Relaxed crystal structures

Sc6SbO12 (R-3), relaxed in r2SCAN:
{"group": "R-3", "cell": {"a": 9.279, "c": 8.709}, "sites": [["Sc", "18f", 0.0391, 0.2532, 0.6453], ["Sb", "3a", 0, 0, 0], ["O", "18f", 0.03, 0.1958, 0.8831], ["O", "18f", 0.0283, 0.2156, 0.3951]]}

Sc4O (Cmm2), relaxed in r2SCAN:
{"group": "Cmm2", "cell": {"a": 6.448, "b": 10.548, "c": 5.699}, "sites": [["Sc", "2a", 0, 0, 0], ["Sc", "2b", 0, 0.5, 0.0442], ["Sc", "4c", 0.25, 0.25, 0.2072], ["Sc", "4d", 0.2541, 0, 0.5099], ["Sc", "4e", 0, 0.2621, 0.6859], ["O", "4e", 0, 0.3709, 0.3535]]}
